Relaxed crystal structures

Hg2GeSiAs4 (I-4), relaxed in r2SCAN+rVV10:
{"group": "I-4", "cell": {"a": 5.916, "c": 11.156}, "sites": [["Hg", "2a", 0, 0, 0], ["Hg", "2c", 0, 0.5, 0.25], ["Ge", "2b", 0, 0, 0.5], ["Si", "2d", 0, 0.5, 0.75], ["As", "8g", 0.2171, 0.2558, 0.6277]]}

NaHgAs (Pnma), relaxed in r2SCAN+rVV10:
{"group": "Pnma", "cell": {"a": 7.553, "b": 4.495, "c": 8.016}, "sites": [["Na", "4c", 0.0114, 0.25, 0.6855], ["Hg", "4c", 0.1703, 0.25, 0.0834], ["As", "4c", 0.7829, 0.25, 0.0994]]}

LiHgAs (Pnma), relaxed in r2SCAN+rVV10:
{"group": "Pnma", "cell": {"a": 7.093, "b": 4.34, "c": 8.02}, "sites": [["Li", "4c", -0.0016, 0.25, 0.6531], ["Hg", "4c", 0.1522, 0.25, 0.0875], ["As", "4c", 0.7478, 0.25, 0.0942]]}

CaHg2As2 (P-3m1), relaxed in r2SCAN+rVV10:
{"group": "P-3m1", "cell": {"a": 4.422, "c": 7.141}, "sites": [["Ca", "1a", 0, 0, 0], ["Hg", "2d", "1/3", "2/3", 0.6487], ["As", "2d", "1/3", "2/3", 0.2341]]}

NaHgAs (P-62m), relaxed in r2SCAN+rVV10:
{"group": "P-62m", "cell": {"a": 7.249, "c": 4.382}, "sites": [["Na", "3g", 0.5846, 0, 0.5], ["Hg", "3f", 0.2668, 0, 0], ["As", "1b", 0, 0, 0.5], ["As", "2c", "1/3", "2/3", 0]]}

NaHgAs (Cmcm), relaxed in r2SCAN+rVV10:
{"group": "Cmcm", "cell": {"a": 5.695, "b": 7.616, "c": 7.125}, "sites": [["Na", "4c", 0, 0.3704, 0.25], ["Hg", "4a", 0, 0, 0], ["As", "4c", 0, 0.7648, 0.25]]}

NaHgAs (P21/m), relaxed in r2SCAN+rVV10:
{"group": "P2_1/m", "cell": {"a": 4.953, "b": 7.158, "c": 4.563, "beta": 106.23}, "sites": [["Na", "2e", 0.4023, 0.25, 0.6623], ["Hg", "2a", 0, 0, 0], ["As", "2e", 0.8131, 0.25, 0.283]]}

NaCdAs (P63mc), relaxed in r2SCAN+rVV10:
{"group": "P6_3mc", "cell": {"a": 4.549, "c": 7.292}, "sites": [["Na", "2a", 0, 0, 0], ["Cd", "2b", "1/3", "2/3", 0.2076], ["As", "2b", "1/3", "2/3", 0.8142]]}

NaCdAs (Pnma), relaxed in r2SCAN+rVV10:
{"group": "Pnma", "cell": {"a": 7.491, "b": 4.434, "c": 8.046}, "sites": [["Na", "4c", 0.0176, 0.25, 0.6747], ["Cd", "4c", 0.1503, 0.25, 0.0743], ["As", "4c", 0.7766, 0.25, 0.1094]]}

Na2HgZnAs2 (P21/m), relaxed in r2SCAN+rVV10:
{"group": "P2_1/m", "cell": {"a": 7.441, "b": 4.365, "c": 7.688, "beta": 89.49}, "sites": [["Na", "2e", 0.0027, 0.25, 0.6833], ["Na", "2e", 0.5139, 0.25, 0.8176], ["Hg", "2e", 0.1819, 0.25, 0.0821], ["Zn", "2e", 0.6446, 0.25, 0.4197], ["As", "2e", 0.7852, 0.25, 0.121], ["As", "2e", 0.2948, 0.25, 0.4165]]}

LiHgAs (Pnma), relaxed in r2SCAN+rVV10:
{"group": "Pnma", "cell": {"a": 9.072, "b": 4.468, "c": 6.229}, "sites": [["Li", "4c", 0.1298, 0.25, 0.5157], ["Hg", "4c", 0.178, 0.25, 0.0407], ["As", "4c", 0.3934, 0.25, 0.75]]}

NaCaAuHgAs2 (P21/m), relaxed in r2SCAN:
{"group": "P2_1/m", "cell": {"a": 8.189, "b": 4.435, "c": 7.75, "beta": 91.06}, "sites": [["Na", "2e", 0.0097, 0.25, 0.7128], ["Ca", "2e", 0.5007, 0.25, 0.741], ["Hg", "2e", 0.2271, 0.25, 0.081], ["Au", "2e", 0.7437, 0.25, 0.4233], ["As", "2e", 0.7343, 0.25, 0.0957], ["As", "2e", 0.2666, 0.25, 0.4162]]}

NaCaAgHgAs2 (P21/m), relaxed in PBEsol:
{"group": "P2_1/m", "cell": {"a": 7.371, "b": 4.419, "c": 7.969, "beta": 91.49}, "sites": [["Na", "2e", 0.0176, 0.25, 0.6733], ["Ca", "2e", 0.5141, 0.25, 0.7949], ["Hg", "2e", 0.1529, 0.25, 0.0812], ["Ag", "2e", 0.6798, 0.25, 0.4287], ["As", "2e", 0.7568, 0.25, 0.1072], ["As", "2e", 0.2954, 0.25, 0.3947]]}

NaSrAuHgAs2 (Pmma), relaxed in r2SCAN+rVV10:
{"group": "Pmma", "cell": {"a": 8.472, "b": 4.517, "c": 7.671}, "sites": [["Sr", "2a", 0, 0, 0], ["Na", "2d", 0, 0.5, 0.5], ["Au", "2e", 0.25, 0, 0.3248], ["As", "2e", 0.25, 0, 0.654], ["Hg", "2f", 0.25, 0.5, 0.8231], ["As", "2f", 0.25, 0.5, 0.1714]]}

NaSrAuHgAs2 (Pmma), relaxed in PBEsol:
{"group": "Pmma", "cell": {"a": 8.527, "b": 4.504, "c": 7.633}, "sites": [["Sr", "2a", 0, 0, 0], ["Na", "2d", 0, 0.5, 0.5], ["Au", "2e", 0.25, 0, 0.3239], ["As", "2e", 0.25, 0, 0.6539], ["Hg", "2f", 0.25, 0.5, 0.8241], ["As", "2f", 0.25, 0.5, 0.1716]]}

NaSrAuHgAs2 (P21/m), relaxed in r2SCAN+rVV10:
{"group": "P2_1/m", "cell": {"a": 8.202, "b": 4.466, "c": 7.789, "beta": 90.93}, "sites": [["Na", "2e", 0.009, 0.25, 0.7124], ["Sr", "2e", 0.502, 0.25, 0.7475], ["Hg", "2e", 0.2028, 0.25, 0.0832], ["Au", "2e", 0.7589, 0.25, 0.4226], ["As", "2e", 0.7516, 0.25, 0.0943], ["As", "2e", 0.258, 0.25, 0.4176]]}

NaSrAuHgAs2 (P3m1), relaxed in r2SCAN+rVV10:
{"group": "P3m1", "cell": {"a": 4.495, "c": 7.912}, "sites": [["Sr", "1a", 0, 0, 0], ["Na", "1a", 0, 0, 0.5306], ["As", "1c", "2/3", "1/3", 0.2427], ["Hg", "1b", "1/3", "2/3", 0.3366], ["As", "1b", "1/3", "2/3", 0.7295], ["Au", "1c", "2/3", "1/3", 0.7504]]}

NaSrAuHgAs2 (Pmma), relaxed in r2SCAN+rVV10:
{"group": "Pmma", "cell": {"a": 8.464, "b": 4.461, "c": 7.785}, "sites": [["Na", "2a", 0, 0, 0], ["Sr", "2d", 0, 0.5, 0.5], ["Au", "2e", 0.25, 0, 0.3253], ["As", "2e", 0.25, 0, 0.6582], ["Hg", "2f", 0.25, 0.5, 0.8479], ["As", "2f", 0.25, 0.5, 0.177]]}
